Relaxed surfaces of MnRhZn6 (P4/mmm)

Miller indices refer to the conventional cell with roughly a = 3.8 Å, c = 7.6 Å. A slab's termination, or an adsorbate's site, needn't be the most stable one. Unless it was free, the lattice is the bulk crystal's, which may come from another functional.

A (112) slab (10 Mn, 10 Rh and 60 Zn atoms), relaxed in r2SCAN:
80
Lattice="5.3532 0 0 0 18.5971 0 0 0 23.1063" pbc="T T F"
Zn 1.319 5.344 7.033
Zn 4.034 5.344 7.033
Zn 1.319 14.642 7.033
Zn 4.034 14.642 7.033
Zn 1.317 0.821 7.076
Zn 4.036 0.821 7.076
Zn 2.677 3.09 7.074
Mn 2.677 7.747 7.084
Zn 0 7.775 7.056
Zn 1.317 10.119 7.076
Zn 4.036 10.119 7.076
Zn 2.677 12.388 7.074
Mn 2.677 17.046 7.084
Zn 0 17.074 7.056
Rh 0 3.081 7.422
Rh 0 12.38 7.422
Mn 0 6.221 9.305
Zn 2.677 6.235 9.343
Zn 1.344 8.55 9.341
Zn 4.009 8.55 9.341
Mn 0 15.52 9.305
Zn 2.677 15.533 9.343
Zn 1.344 17.849 9.341
Zn 4.009 17.849 9.341
Zn 0 1.513 9.4
Rh 2.677 1.585 9.377
Zn 1.364 3.9 9.389
Zn 3.989 3.9 9.389
Zn 0 10.811 9.4
Rh 2.677 10.883 9.377
Zn 1.364 13.199 9.389
Zn 3.989 13.199 9.389
Zn 1.334 7.012 11.546
Zn 4.019 7.012 11.546
Zn 1.334 16.31 11.546
Zn 4.019 16.31 11.546
Rh 0 0.027 11.553
Zn 2.677 0.027 11.553
Zn 1.334 2.34 11.56
Zn 4.019 2.34 11.56
Zn 0 4.676 11.553
Mn 2.677 4.676 11.553
Rh 0 9.325 11.553
Zn 2.677 9.325 11.553
Zn 1.334 11.638 11.56
Zn 4.019 11.638 11.56
Zn 0 13.974 11.553
Mn 2.677 13.974 11.553
Zn 1.364 5.451 13.718
Zn 3.989 5.451 13.718
Zn 0 7.839 13.707
Rh 2.677 7.767 13.729
Zn 1.364 14.75 13.718
Zn 3.989 14.75 13.718
Zn 0 17.137 13.707
Rh 2.677 17.065 13.729
Zn 1.344 0.801 13.766
Zn 4.009 0.801 13.766
Mn 0 3.13 13.802
Zn 2.677 3.117 13.763
Zn 1.344 10.1 13.766
Zn 4.009 10.1 13.766
Mn 0 12.429 13.802
Zn 2.677 12.415 13.763
Rh 0 6.27 15.685
Rh 0 15.569 15.685
Mn 2.677 1.604 16.022
Zn 2.677 6.262 16.033
Zn 1.317 8.531 16.03
Zn 4.036 8.531 16.03
Mn 2.677 10.903 16.022
Zn 2.677 15.56 16.033
Zn 1.317 17.83 16.03
Zn 4.036 17.83 16.03
Zn 0 1.576 16.05
Zn 1.319 4.008 16.074
Zn 4.034 4.008 16.074
Zn 0 10.875 16.05
Zn 1.319 13.307 16.074
Zn 4.034 13.307 16.074

A (113) slab (12 Mn, 12 Rh and 72 Zn atoms, net moment 0.7 μB), relaxed in r2SCAN:
96
Lattice="5.3532 0 0 0 22.1164 0 0 0 25.3817" pbc="T T F"
Mn 2.677 20.34 7.199
Zn 0 20.539 7.249
Zn 1.345 0.557 7.544
Zn 4.008 0.557 7.544
Zn 1.368 11.685 7.731
Zn 3.986 11.685 7.731
Zn 0 13.861 7.926
Zn 2.677 2.727 8.005
Rh 2.677 13.752 8.343
Rh 0 2.611 8.357
Zn 1.312 4.878 8.379
Zn 4.041 4.878 8.379
Zn 1.349 15.987 8.362
Zn 4.004 15.987 8.362
Mn 0 18.301 8.814
Zn 0 7.18 8.863
Mn 2.677 7.162 8.885
Zn 2.677 18.221 8.917
Zn 1.355 9.421 9.322
Zn 3.998 9.421 9.322
Zn 1.356 20.536 9.523
Zn 3.997 20.536 9.523
Rh 2.677 0.698 9.94
Rh 0 11.652 9.927
Zn 0 0.61 9.964
Zn 2.677 11.632 10.018
Zn 1.368 2.961 10.443
Zn 3.986 2.961 10.443
Zn 1.294 13.979 10.415
Zn 4.059 13.979 10.415
Mn 0 5.245 10.795
Zn 2.677 5.257 10.833
Zn 0 16.316 10.807
Mn 2.677 16.252 10.777
Zn 1.35 7.521 11.269
Zn 4.003 7.521 11.269
Zn 1.34 18.546 11.263
Zn 4.014 18.546 11.263
Zn 0 9.77 11.702
Rh 0 20.794 11.84
Zn 2.677 20.872 11.781
Rh 2.677 9.737 11.856
Zn 1.328 0.99 12.242
Zn 4.025 0.99 12.242
Zn 1.336 12.029 12.243
Zn 4.017 12.029 12.243
Zn 0 3.302 12.709
Mn 2.677 3.289 12.71
Mn 0 14.337 12.672
Zn 2.677 14.324 12.673
Zn 1.34 5.597 13.138
Zn 4.013 5.597 13.138
Zn 1.348 16.636 13.14
Zn 4.005 16.636 13.14
Rh 0 7.889 13.526
Rh 2.677 18.948 13.542
Zn 0 18.871 13.6
Zn 2.677 7.856 13.679
Zn 1.326 10.105 14.113
Zn 4.027 10.105 14.113
Zn 1.337 21.196 14.119
Zn 4.016 21.196 14.119
Zn 0 12.369 14.549
Zn 2.677 1.31 14.575
Mn 0 1.374 14.605
Mn 2.677 12.381 14.586
Zn 1.309 14.665 14.939
Zn 4.044 14.665 14.939
Zn 1.383 3.647 14.967
Zn 3.97 3.647 14.967
Zn 0 5.994 15.364
Rh 0 16.928 15.441
Zn 2.677 17.016 15.418
Rh 2.677 5.974 15.454
Zn 1.321 19.206 15.858
Zn 4.032 19.206 15.858
Zn 1.321 8.205 16.06
Zn 4.032 8.205 16.06
Zn 2.677 10.446 16.518
Mn 0 10.464 16.497
Zn 0 21.521 16.464
Mn 2.677 21.441 16.567
Zn 1.327 1.639 17.019
Zn 4.026 1.639 17.019
Rh 0 3.873 17.039
Zn 1.364 12.748 17.003
Zn 3.989 12.748 17.003
Rh 2.677 15.015 17.025
Zn 0 14.899 17.377
Zn 2.677 3.765 17.456
Zn 1.309 5.941 17.651
Zn 4.044 5.941 17.651
Zn 1.332 17.069 17.837
Zn 4.021 17.069 17.837
Zn 2.677 19.203 18.133
Mn 0 19.403 18.182

A (111) slab (12 Mn, 12 Rh and 72 Zn atoms, net moment 1.6 μB), relaxed in r2SCAN:
96
Lattice="5.3532 0 0 0 16.1209 0 0 0 29.4883" pbc="T T F"
Mn 0 15.962 7.114
Zn 2.677 15.91 7.199
Zn 1.346 13.7 7.711
Zn 4.007 13.7 7.711
Zn 1.329 5.637 7.85
Zn 4.024 5.637 7.85
Zn 2.677 3.497 8.317
Zn 0 11.598 8.354
Rh 0 3.571 8.642
Rh 2.677 11.702 8.716
Zn 1.339 1.346 8.905
Zn 4.014 1.346 8.905
Zn 1.351 9.47 8.959
Zn 4.003 9.47 8.959
Zn 2.677 7.263 9.415
Mn 0 7.21 9.585
Zn 0 15.239 9.722
Mn 2.677 15.211 9.722
Zn 1.349 4.928 10.362
Zn 4.004 4.928 10.362
Zn 1.305 13.014 10.394
Zn 4.048 13.014 10.394
Rh 2.677 2.684 10.881
Zn 0 2.629 10.99
Rh 0 10.787 10.989
Zn 2.677 10.738 11.053
Zn 1.332 8.536 11.53
Zn 4.021 8.536 11.53
Zn 1.345 0.471 11.577
Zn 4.008 0.471 11.577
Mn 2.677 6.319 12.148
Zn 0 6.303 12.184
Mn 0 14.367 12.266
Zn 2.677 14.358 12.268
Zn 1.346 4.03 12.823
Zn 4.008 4.03 12.823
Zn 1.334 12.105 12.894
Zn 4.019 12.105 12.894
Zn 2.677 1.813 13.44
Rh 0 1.786 13.502
Rh 2.677 9.846 13.515
Zn 0 9.869 13.462
Zn 1.337 7.637 14.089
Zn 4.016 7.637 14.089
Zn 1.338 15.706 14.145
Zn 4.015 15.706 14.145
Mn 0 5.388 14.704
Zn 2.677 5.391 14.698
Zn 0 13.457 14.79
Mn 2.677 13.46 14.784
Zn 1.338 3.143 15.343
Zn 4.015 3.143 15.343
Zn 1.34 11.212 15.399
Zn 4.014 11.212 15.399
Zn 0 0.915 16.048
Rh 2.677 0.941 15.986
Rh 0 9.002 15.973
Zn 2.677 8.979 16.026
Zn 1.342 6.744 16.594
Zn 4.011 6.744 16.594
Zn 1.331 14.819 16.666
Zn 4.022 14.819 16.666
Zn 0 4.491 17.221
Mn 2.677 4.482 17.222
Mn 0 12.529 17.341
Zn 2.677 12.546 17.304
Zn 1.331 2.256 17.912
Zn 4.022 2.256 17.912
Zn 1.344 10.312 17.958
Zn 4.009 10.312 17.958
Zn 0 8.111 18.436
Zn 2.677 0.098 18.498
Rh 2.677 8.061 18.5
Rh 0 0.043 18.607
Zn 1.372 5.834 19.094
Zn 3.981 5.834 19.094
Zn 1.327 13.92 19.126
Zn 4.026 13.92 19.126
Mn 0 3.637 19.766
Zn 2.677 3.61 19.767
Mn 2.677 11.639 19.903
Zn 0 11.585 20.073
Zn 1.326 9.378 20.529
Zn 4.027 9.378 20.529
Zn 1.338 1.381 20.584
Zn 4.015 1.381 20.584
Rh 0 7.147 20.772
Rh 2.677 15.278 20.847
Zn 2.677 7.25 21.134
Zn 0 15.351 21.171
Zn 1.347 13.212 21.639
Zn 4.006 13.212 21.639
Zn 1.331 5.148 21.777
Zn 4.023 5.148 21.777
Zn 0 2.939 22.29
Mn 2.677 2.887 22.375

A (110) slab (8 Mn, 8 Rh and 48 Zn atoms, net moment 1.6 μB), relaxed in r2SCAN with the first 32 atoms held:
64
Lattice="5.3532 0 0 0 15.2061 0 0 0 26.3847" pbc="T T F"
Zn 1.338 1.911 11.185
Zn 4.015 1.911 11.185
Zn 1.338 5.692 11.185
Zn 4.015 5.692 11.185
Zn 1.338 9.514 11.185
Zn 4.015 9.514 11.185
Zn 1.338 13.295 11.185
Zn 4.015 13.295 11.185
Mn 0 0 12.523
Zn 2.677 0 12.523
Rh 0 3.802 12.523
Zn 2.677 3.802 12.523
Mn 0 7.603 12.523
Zn 2.677 7.603 12.523
Rh 0 11.405 12.523
Zn 2.677 11.405 12.523
Zn 1.338 1.911 13.861
Zn 4.015 1.911 13.861
Zn 1.338 5.692 13.861
Zn 4.015 5.692 13.861
Zn 1.338 9.514 13.861
Zn 4.015 9.514 13.861
Zn 1.338 13.295 13.861
Zn 4.015 13.295 13.861
Zn 0 0 15.2
Mn 2.677 0 15.2
Zn 0 3.802 15.2
Rh 2.677 3.802 15.2
Zn 0 7.603 15.2
Mn 2.677 7.603 15.2
Zn 0 11.405 15.2
Rh 2.677 11.405 15.2
Mn 0 0 7.234
Zn 2.677 0 7.282
Zn 1.353 2.041 8.455
Zn 4 2.041 8.455
Zn 1.353 13.165 8.455
Zn 4 13.165 8.455
Zn 0 3.873 9.767
Mn 2.677 7.603 9.8
Zn 0 11.333 9.767
Zn 0 0 9.881
Mn 2.677 0 9.873
Zn 0 7.603 9.915
Rh 2.677 3.726 10.003
Rh 2.677 11.48 10.003
Zn 1.364 5.722 16.5
Zn 3.989 5.722 16.5
Zn 1.364 9.484 16.5
Zn 3.989 9.484 16.5
Zn 1.324 1.813 16.651
Zn 4.029 1.813 16.651
Zn 1.324 13.394 16.651
Zn 4.029 13.394 16.651
Rh 0 3.844 17.656
Rh 0 11.362 17.656
Zn 2.677 3.623 17.937
Zn 2.677 11.583 17.937
Mn 0 7.603 17.972
Zn 2.677 7.603 18.215
Zn 1.333 5.518 19.087
Zn 4.02 5.518 19.087
Zn 1.333 9.688 19.087
Zn 4.02 9.688 19.087
